Relaxed structures from a DFT study of IrCl(CO) adsorbed on Ir(111)

They can include metastable forms and reference structures, such as a clean host or a free molecule. Learned potentials proposed many of the starting structures, and made any amorphous part.

A slab (CClIr97O), relaxed in rev-vdW-DF2 with the first 64 atoms held:
100
Lattice="10.9144 0 0 -5.4572 9.4522 0 0 0 27.5" pbc="T T F"
Ir 1.364 0.788 6
Ir 4.093 0.788 6
Ir 6.822 0.788 6
Ir 9.55 0.788 6
Ir 0 3.151 6
Ir 2.729 3.151 6
Ir 5.457 3.151 6
Ir 8.186 3.151 6
Ir -1.364 5.514 6
Ir 1.364 5.514 6
Ir 4.093 5.514 6
Ir 6.822 5.514 6
Ir -2.729 7.877 6
Ir 0 7.877 6
Ir 2.729 7.877 6
Ir 5.457 7.877 6
Ir 0 0 8.228
Ir 2.729 0 8.228
Ir 5.457 0 8.228
Ir 8.186 0 8.228
Ir -1.364 2.363 8.228
Ir 1.364 2.363 8.228
Ir 4.093 2.363 8.228
Ir 6.822 2.363 8.228
Ir -2.729 4.726 8.228
Ir 0 4.726 8.228
Ir 2.729 4.726 8.228
Ir 5.457 4.726 8.228
Ir -4.093 7.089 8.228
Ir -1.364 7.089 8.228
Ir 1.364 7.089 8.228
Ir 4.093 7.089 8.228
Ir 0 1.575 10.456
Ir 2.729 1.575 10.456
Ir 5.457 1.575 10.456
Ir 8.186 1.575 10.456
Ir -1.364 3.938 10.456
Ir 1.364 3.938 10.456
Ir 4.093 3.938 10.456
Ir 6.822 3.938 10.456
Ir -2.729 6.301 10.456
Ir 0 6.301 10.456
Ir 2.729 6.301 10.456
Ir 5.457 6.301 10.456
Ir -4.093 8.665 10.456
Ir -1.364 8.665 10.456
Ir 1.364 8.665 10.456
Ir 4.093 8.665 10.456
Ir 1.364 0.788 12.684
Ir 4.093 0.788 12.684
Ir 6.822 0.788 12.684
Ir 9.55 0.788 12.684
Ir 0 3.151 12.684
Ir 2.729 3.151 12.684
Ir 5.457 3.151 12.684
Ir 8.186 3.151 12.684
Ir -1.364 5.514 12.684
Ir 1.364 5.514 12.684
Ir 4.093 5.514 12.684
Ir 6.822 5.514 12.684
Ir -2.729 7.877 12.684
Ir 0 7.877 12.684
Ir 2.729 7.877 12.684
Ir 5.457 7.877 12.684
Ir -1.359 2.353 14.895
Ir 1.365 2.359 14.9
Ir 4.097 2.376 14.898
Ir 6.826 2.36 14.905
Ir -2.722 4.722 14.892
Ir 0.005 4.723 14.892
Ir 2.738 4.745 14.918
Ir 5.461 4.743 14.915
Ir -1.361 7.088 14.897
Ir 1.383 7.091 14.909
Ir 4.098 7.092 14.894
Ir 6.811 7.087 14.907
Ir -2.733 9.447 14.891
Ir 0.009 9.448 14.894
Ir 2.748 9.441 14.919
Ir 5.443 9.439 14.923
Ir 0.014 1.586 17.079
Ir 2.74 1.568 17.08
Ir 5.464 1.568 17.082
Ir 8.194 1.587 17.08
Ir -1.349 3.932 17.079
Ir 1.367 3.921 17.081
Ir 4.107 3.905 17.083
Ir 6.848 3.92 17.083
Ir -2.704 6.297 17.076
Ir -0.002 6.292 17.073
Ir 2.659 6.276 17.129
Ir 5.552 6.267 17.132
Ir -4.045 8.672 17.074
Ir -1.356 8.666 17.077
Ir 1.336 8.675 17.076
Ir 4.101 8.677 17.26
Ir 4.108 6.683 19.147
C 4.119 8.664 19.266
O 4.131 9.406 20.19
Cl 4.084 5.084 20.666

A slab (CClIr97O), relaxed in rev-vdW-DF2 with the first 64 atoms held:
100
Lattice="10.9144 0 0 -5.4572 9.4522 0 0 0 27.5" pbc="T T F"
Ir 1.364 0.788 6
Ir 4.093 0.788 6
Ir 6.822 0.788 6
Ir 9.55 0.788 6
Ir 0 3.151 6
Ir 2.729 3.151 6
Ir 5.457 3.151 6
Ir 8.186 3.151 6
Ir -1.364 5.514 6
Ir 1.364 5.514 6
Ir 4.093 5.514 6
Ir 6.822 5.514 6
Ir -2.729 7.877 6
Ir 0 7.877 6
Ir 2.729 7.877 6
Ir 5.457 7.877 6
Ir 0 0 8.228
Ir 2.729 0 8.228
Ir 5.457 0 8.228
Ir 8.186 0 8.228
Ir -1.364 2.363 8.228
Ir 1.364 2.363 8.228
Ir 4.093 2.363 8.228
Ir 6.822 2.363 8.228
Ir -2.729 4.726 8.228
Ir 0 4.726 8.228
Ir 2.729 4.726 8.228
Ir 5.457 4.726 8.228
Ir -4.093 7.089 8.228
Ir -1.364 7.089 8.228
Ir 1.364 7.089 8.228
Ir 4.093 7.089 8.228
Ir 0 1.575 10.456
Ir 2.729 1.575 10.456
Ir 5.457 1.575 10.456
Ir 8.186 1.575 10.456
Ir -1.364 3.938 10.456
Ir 1.364 3.938 10.456
Ir 4.093 3.938 10.456
Ir 6.822 3.938 10.456
Ir -2.729 6.301 10.456
Ir 0 6.301 10.456
Ir 2.729 6.301 10.456
Ir 5.457 6.301 10.456
Ir -4.093 8.665 10.456
Ir -1.364 8.665 10.456
Ir 1.364 8.665 10.456
Ir 4.093 8.665 10.456
Ir 1.364 0.788 12.684
Ir 4.093 0.788 12.684
Ir 6.822 0.788 12.684
Ir 9.55 0.788 12.684
Ir 0 3.151 12.684
Ir 2.729 3.151 12.684
Ir 5.457 3.151 12.684
Ir 8.186 3.151 12.684
Ir -1.364 5.514 12.684
Ir 1.364 5.514 12.684
Ir 4.093 5.514 12.684
Ir 6.822 5.514 12.684
Ir -2.729 7.877 12.684
Ir 0 7.877 12.684
Ir 2.729 7.877 12.684
Ir 5.457 7.877 12.684
Ir 2.732 0.001 14.9
Ir 5.455 0.002 14.89
Ir -1.356 2.359 14.889
Ir 1.379 2.367 14.895
Ir 4.098 2.386 14.928
Ir 6.816 2.368 14.895
Ir 0.003 4.724 14.905
Ir 2.751 4.713 14.925
Ir 5.461 4.722 14.89
Ir 8.178 4.72 14.922
Ir -1.388 7.071 14.927
Ir 1.367 7.081 14.892
Ir 4.097 7.074 14.897
Ir 6.815 7.073 14.925
Ir 2.729 9.449 14.889
Ir -5.452 9.451 14.889
Ir 5.478 1.53 17.074
Ir 8.205 1.549 17.07
Ir 0.016 1.568 17.077
Ir 2.732 1.567 17.081
Ir 6.905 3.842 17.094
Ir -1.323 3.91 17.077
Ir 1.368 3.925 17.086
Ir 0.025 6.298 17.083
Ir 2.706 6.325 17.073
Ir 5.418 6.396 17.092
Ir -4.082 8.689 17.079
Ir -1.349 8.671 17.078
Ir 1.368 8.657 17.074
Ir 4.094 8.677 17.069
Ir -2.699 6.303 17.155
Ir 4.099 3.931 17.31
Ir 5.885 4.954 19.082
C 4.167 3.962 19.326
Cl -3.113 6.071 19.697
O 3.559 3.604 20.276

A slab (CClIr97O), relaxed in rev-vdW-DF2 with the first 64 atoms held:
100
Lattice="10.9144 0 0 -5.4572 9.4522 0 0 0 27.5" pbc="T T F"
Ir 1.364 0.788 6
Ir 4.093 0.788 6
Ir 6.822 0.788 6
Ir 9.55 0.788 6
Ir 0 3.151 6
Ir 2.729 3.151 6
Ir 5.457 3.151 6
Ir 8.186 3.151 6
Ir -1.364 5.514 6
Ir 1.364 5.514 6
Ir 4.093 5.514 6
Ir 6.822 5.514 6
Ir -2.729 7.877 6
Ir 0 7.877 6
Ir 2.729 7.877 6
Ir 5.457 7.877 6
Ir 0 0 8.228
Ir 2.729 0 8.228
Ir 5.457 0 8.228
Ir 8.186 0 8.228
Ir -1.364 2.363 8.228
Ir 1.364 2.363 8.228
Ir 4.093 2.363 8.228
Ir 6.822 2.363 8.228
Ir -2.729 4.726 8.228
Ir 0 4.726 8.228
Ir 2.729 4.726 8.228
Ir 5.457 4.726 8.228
Ir -4.093 7.089 8.228
Ir -1.364 7.089 8.228
Ir 1.364 7.089 8.228
Ir 4.093 7.089 8.228
Ir 0 1.575 10.456
Ir 2.729 1.575 10.456
Ir 5.457 1.575 10.456
Ir 8.186 1.575 10.456
Ir -1.364 3.938 10.456
Ir 1.364 3.938 10.456
Ir 4.093 3.938 10.456
Ir 6.822 3.938 10.456
Ir -2.729 6.301 10.456
Ir 0 6.301 10.456
Ir 2.729 6.301 10.456
Ir 5.457 6.301 10.456
Ir -4.093 8.665 10.456
Ir -1.364 8.665 10.456
Ir 1.364 8.665 10.456
Ir 4.093 8.665 10.456
Ir 1.364 0.788 12.684
Ir 4.093 0.788 12.684
Ir 6.822 0.788 12.684
Ir 9.55 0.788 12.684
Ir 0 3.151 12.684
Ir 2.729 3.151 12.684
Ir 5.457 3.151 12.684
Ir 8.186 3.151 12.684
Ir -1.364 5.514 12.684
Ir 1.364 5.514 12.684
Ir 4.093 5.514 12.684
Ir 6.822 5.514 12.684
Ir -2.729 7.877 12.684
Ir 0 7.877 12.684
Ir 2.729 7.877 12.684
Ir 5.457 7.877 12.684
Ir -1.363 2.365 14.904
Ir 1.369 2.36 14.893
Ir 4.096 2.361 14.893
Ir 6.827 2.369 14.891
Ir -2.721 4.744 14.919
Ir 0 4.726 14.895
Ir 2.734 4.724 14.893
Ir 5.474 4.736 14.915
Ir -4.089 7.087 14.895
Ir -1.376 7.073 14.919
Ir 1.364 7.087 14.904
Ir 4.114 7.081 14.915
Ir -5.44 9.438 14.915
Ir -2.728 9.433 14.915
Ir -0.002 9.444 14.891
Ir 2.744 9.443 14.9
Ir 0.009 1.585 17.079
Ir 2.744 1.578 17.074
Ir 5.471 1.568 17.078
Ir 8.192 1.569 17.081
Ir -1.339 3.916 17.081
Ir 1.378 3.931 17.08
Ir 4.098 3.924 17.074
Ir 6.832 3.892 17.074
Ir 5.408 6.245 17.13
Ir 0.032 6.29 17.081
Ir 2.725 6.288 17.079
Ir -4.068 8.735 17.13
Ir -1.319 8.678 17.074
Ir 1.372 8.662 17.081
Ir 4.077 8.674 17.083
Ir -2.696 6.282 17.254
Ir 6.5 7.274 19.153
C -2.7 6.284 19.262
O -2.053 5.91 20.181
Cl 5.129 8.066 20.689

A slab (CClIr97O), relaxed in rev-vdW-DF2 with the first 64 atoms held:
100
Lattice="10.9144 0 0 -5.4572 9.4522 0 0 0 27.5" pbc="T T F"
Ir 1.364 0.788 6
Ir 4.093 0.788 6
Ir 6.822 0.788 6
Ir 9.55 0.788 6
Ir 0 3.151 6
Ir 2.729 3.151 6
Ir 5.457 3.151 6
Ir 8.186 3.151 6
Ir -1.364 5.514 6
Ir 1.364 5.514 6
Ir 4.093 5.514 6
Ir 6.822 5.514 6
Ir -2.729 7.877 6
Ir 0 7.877 6
Ir 2.729 7.877 6
Ir 5.457 7.877 6
Ir 0 0 8.228
Ir 2.729 0 8.228
Ir 5.457 0 8.228
Ir 8.186 0 8.228
Ir -1.364 2.363 8.228
Ir 1.364 2.363 8.228
Ir 4.093 2.363 8.228
Ir 6.822 2.363 8.228
Ir -2.729 4.726 8.228
Ir 0 4.726 8.228
Ir 2.729 4.726 8.228
Ir 5.457 4.726 8.228
Ir -4.093 7.089 8.228
Ir -1.364 7.089 8.228
Ir 1.364 7.089 8.228
Ir 4.093 7.089 8.228
Ir 0 1.575 10.456
Ir 2.729 1.575 10.456
Ir 5.457 1.575 10.456
Ir 8.186 1.575 10.456
Ir -1.364 3.938 10.456
Ir 1.364 3.938 10.456
Ir 4.093 3.938 10.456
Ir 6.822 3.938 10.456
Ir -2.729 6.301 10.456
Ir 0 6.301 10.456
Ir 2.729 6.301 10.456
Ir 5.457 6.301 10.456
Ir -4.093 8.665 10.456
Ir -1.364 8.665 10.456
Ir 1.364 8.665 10.456
Ir 4.093 8.665 10.456
Ir 1.364 0.788 12.684
Ir 4.093 0.788 12.684
Ir 6.822 0.788 12.684
Ir 9.55 0.788 12.684
Ir 0 3.151 12.684
Ir 2.729 3.151 12.684
Ir 5.457 3.151 12.684
Ir 8.186 3.151 12.684
Ir -1.364 5.514 12.684
Ir 1.364 5.514 12.684
Ir 4.093 5.514 12.684
Ir 6.822 5.514 12.684
Ir -2.729 7.877 12.684
Ir 0 7.877 12.684
Ir 2.729 7.877 12.684
Ir 5.457 7.877 12.684
Ir -1.357 2.366 14.892
Ir 1.372 2.363 14.9
Ir 4.091 2.361 14.892
Ir 6.821 2.359 14.886
Ir -2.716 4.721 14.893
Ir 0.016 4.729 14.895
Ir 2.739 4.749 14.932
Ir 5.459 4.729 14.899
Ir -1.357 7.088 14.901
Ir 1.39 7.08 14.931
Ir 4.099 7.087 14.931
Ir 6.821 7.083 14.903
Ir -2.749 9.434 14.923
Ir -0.001 9.446 14.896
Ir 2.735 9.445 14.897
Ir 5.454 9.443 14.904
Ir 0.028 1.604 17.085
Ir 2.735 1.565 17.081
Ir 5.458 1.565 17.074
Ir 8.179 1.598 17.071
Ir -1.339 3.934 17.079
Ir 1.377 3.932 17.081
Ir 4.117 3.898 17.075
Ir 6.846 3.9 17.073
Ir 5.595 6.182 17.085
Ir -2.67 6.285 17.083
Ir 0.014 6.296 17.085
Ir -4.122 8.634 17.149
Ir -1.36 8.655 17.083
Ir 1.348 8.689 17.074
Ir 4.054 8.814 17.084
Ir 2.754 6.301 17.233
Ir 4.813 7.49 19.062
Cl 2.86 6.348 19.686
C 6.109 8.259 20.119
O -3.998 8.739 20.801

A slab (CClIr97O), relaxed in rev-vdW-DF2 with the first 64 atoms held:
100
Lattice="10.9144 0 0 -5.4572 9.4522 0 0 0 27.5" pbc="T T F"
Ir 1.364 0.788 6
Ir 4.093 0.788 6
Ir 6.822 0.788 6
Ir 9.55 0.788 6
Ir 0 3.151 6
Ir 2.729 3.151 6
Ir 5.457 3.151 6
Ir 8.186 3.151 6
Ir -1.364 5.514 6
Ir 1.364 5.514 6
Ir 4.093 5.514 6
Ir 6.822 5.514 6
Ir -2.729 7.877 6
Ir 0 7.877 6
Ir 2.729 7.877 6
Ir 5.457 7.877 6
Ir 0 0 8.228
Ir 2.729 0 8.228
Ir 5.457 0 8.228
Ir 8.186 0 8.228
Ir -1.364 2.363 8.228
Ir 1.364 2.363 8.228
Ir 4.093 2.363 8.228
Ir 6.822 2.363 8.228
Ir -2.729 4.726 8.228
Ir 0 4.726 8.228
Ir 2.729 4.726 8.228
Ir 5.457 4.726 8.228
Ir -4.093 7.089 8.228
Ir -1.364 7.089 8.228
Ir 1.364 7.089 8.228
Ir 4.093 7.089 8.228
Ir 0 1.575 10.456
Ir 2.729 1.575 10.456
Ir 5.457 1.575 10.456
Ir 8.186 1.575 10.456
Ir -1.364 3.938 10.456
Ir 1.364 3.938 10.456
Ir 4.093 3.938 10.456
Ir 6.822 3.938 10.456
Ir -2.729 6.301 10.456
Ir 0 6.301 10.456
Ir 2.729 6.301 10.456
Ir 5.457 6.301 10.456
Ir -4.093 8.665 10.456
Ir -1.364 8.665 10.456
Ir 1.364 8.665 10.456
Ir 4.093 8.665 10.456
Ir 1.364 0.788 12.684
Ir 4.093 0.788 12.684
Ir 6.822 0.788 12.684
Ir 9.55 0.788 12.684
Ir 0 3.151 12.684
Ir 2.729 3.151 12.684
Ir 5.457 3.151 12.684
Ir 8.186 3.151 12.684
Ir -1.364 5.514 12.684
Ir 1.364 5.514 12.684
Ir 4.093 5.514 12.684
Ir 6.822 5.514 12.684
Ir -2.729 7.877 12.684
Ir 0 7.877 12.684
Ir 2.729 7.877 12.684
Ir 5.457 7.877 12.684
Ir 1.37 2.362 14.893
Ir 4.096 2.362 14.9
Ir 6.817 2.358 14.893
Ir 9.55 2.359 14.895
Ir 0.007 4.723 14.893
Ir 2.74 4.729 14.896
Ir 5.471 4.736 14.917
Ir 8.183 4.718 14.88
Ir -4.087 7.083 14.907
Ir -1.363 7.093 14.914
Ir 1.368 7.087 14.906
Ir 4.113 7.082 14.911
Ir -5.452 9.441 14.899
Ir -2.728 9.439 14.93
Ir -0.022 9.437 14.934
Ir 2.73 9.443 14.9
Ir 0 1.59 17.073
Ir 2.736 1.604 17.078
Ir 5.472 1.584 17.081
Ir 8.19 1.571 17.081
Ir -1.351 3.921 17.075
Ir 1.385 3.933 17.079
Ir 4.11 3.943 17.086
Ir 6.84 3.911 17.082
Ir -2.638 6.22 17.083
Ir 0.039 6.274 17.078
Ir 2.748 6.293 17.089
Ir 1.385 8.659 17.086
Ir 4.074 8.675 17.075
Ir -4.121 8.756 17.085
Ir 5.439 6.271 17.188
Ir -1.342 8.65 17.178
Ir -3.955 7.282 19.07
Cl -1.799 8.371 19.563
C 5.817 7.819 20.437
O 5.054 8.153 21.241
